Relaxed surfaces of Cu2Ti3Ta2O13 (C2/c)

Miller indices refer to the conventional cell with roughly a = 33.7 Å, b = 4.7 Å, c = 5.5 Å, beta = 80.0°. A slab's termination, or an adsorbate's site, needn't be the most stable one. Unless it was free, the lattice is the bulk crystal's, which may come from another functional.

A (601) slab (12 Cu, 78 O, 12 Ta and 18 Ti atoms), relaxed in r2SCAN+U with the first 53 atoms held:
120
Lattice="4.6778 0 0 2.3389 21.7877 0 0 0 28.7989" pbc="T T F"
O 4.79 17.286 11.698
Ti 3.508 2.848 11.806
O 4.566 10.197 11.914
O 2.136 11.74 11.996
Ti 5.811 21.669 12.036
O 4.403 7.355 12.25
Cu 3.535 13.125 12.384
Ta 5.918 18.55 12.474
O 4.408 4.412 12.561
O 2.097 8.868 12.563
O 4.407 1.48 12.854
O 2.068 5.933 12.882
O 4.786 14.6 12.868
O 2.069 3.001 13.175
O 6.775 20.332 13.172
Ta 1.24 10.65 13.262
Cu 3.535 16.076 13.352
O 2.064 0.058 13.486
Ti 1.134 7.531 13.7
O 2.136 17.46 13.74
O 4.566 19.004 13.821
Ti 1.169 4.565 13.93
O 4.79 11.914 14.038
O 2.542 13.458 14.12
Ti 1.205 1.599 14.16
O 4.952 9.072 14.373
Cu 5.821 14.842 14.508
Ta 3.438 20.268 14.597
O 4.948 6.129 14.685
O 2.581 10.586 14.687
O 4.948 3.197 14.978
O 2.609 7.651 15.006
O 4.57 16.318 14.992
O 0.242 0.262 15.296
O 2.609 4.719 15.298
Ta 3.438 12.368 15.386
Cu 5.821 17.794 15.476
O 2.613 1.776 15.61
Ti 3.544 9.249 15.823
O 2.542 19.178 15.864
O 4.79 20.722 15.945
Ti 3.508 6.283 16.054
O 4.566 13.632 16.162
O 2.136 15.176 16.243
Ti 3.473 3.317 16.284
O 4.403 10.79 16.497
Cu 3.535 16.56 16.632
Ta 3.579 0.198 16.721
O 4.408 7.847 16.809
O 2.097 12.304 16.811
O 4.407 4.915 17.101
O 2.068 9.368 17.129
O 4.786 18.036 17.115
O 5.88 14.793 6.74
O 2.285 8.301 7.931
O 1.623 5.456 8.21
Cu 3.367 9.795 8.412
Ta 5.992 15.215 8.416
O 1.717 2.541 8.599
O 4.493 11.234 8.786
O 2.113 16.879 8.812
O 4.101 21.42 8.889
Ta 1.349 7.157 9.012
Cu 3.445 12.63 9.316
O 4.33 15.542 9.267
O 4.262 18.517 9.27
Ti 1.229 4.104 9.468
O 2.058 13.835 9.516
O 4.615 8.346 9.618
Ti 1.24 1.183 9.719
Ti 3.664 20.038 10.011
O 4.762 5.612 10.112
O 2.351 9.978 10.059
Ta 3.44 16.986 10.202
Cu 5.726 11.406 10.32
O 4.749 2.722 10.385
O 2.472 7.125 10.503
O 2.411 21.576 10.675
O 2.527 4.229 10.763
O 4.602 12.953 10.823
O 2.465 18.682 10.972
O 2.518 1.299 11.073
Ta 3.475 8.883 11.148
Cu 5.881 14.386 11.283
O 4.884 20.14 11.401
O 2.579 15.816 11.538
Ti 3.594 5.791 11.558
O 4.526 1.961 17.357
O 2.11 6.431 17.451
Ta 5.965 14.082 17.506
Cu 3.637 19.495 17.585
O 2.186 3.48 17.809
O 2.313 20.891 17.823
Ti 1.193 10.912 17.959
Ti 1.204 7.894 18.056
O 2.392 0.738 18.233
O 4.757 15.344 18.253
O 4.923 12.512 18.644
Ti 1.273 4.872 18.652
O 2.467 16.846 18.738
Ta 0.953 1.873 18.858
O 2.486 13.958 18.949
Cu 5.664 18.04 18.934
O 4.918 9.575 18.953
O 4.901 6.632 19.184
O 4.773 19.658 19.173
O 2.479 11.109 19.323
O 2.489 8.263 19.463
Cu 5.955 21.029 19.471
O 0.509 3.543 19.674
Ta 3.699 15.787 19.737
O 4.722 0.723 19.943
Ti 3.65 12.654 19.972
O 2.402 5.45 20.067
Ti 3.444 6.906 20.233
Ti 3.657 9.743 20.303
O 4.826 16.983 20.451
O 3.915 14.23 20.899
O 4.144 11.293 21.128
O 3.971 8.286 21.391
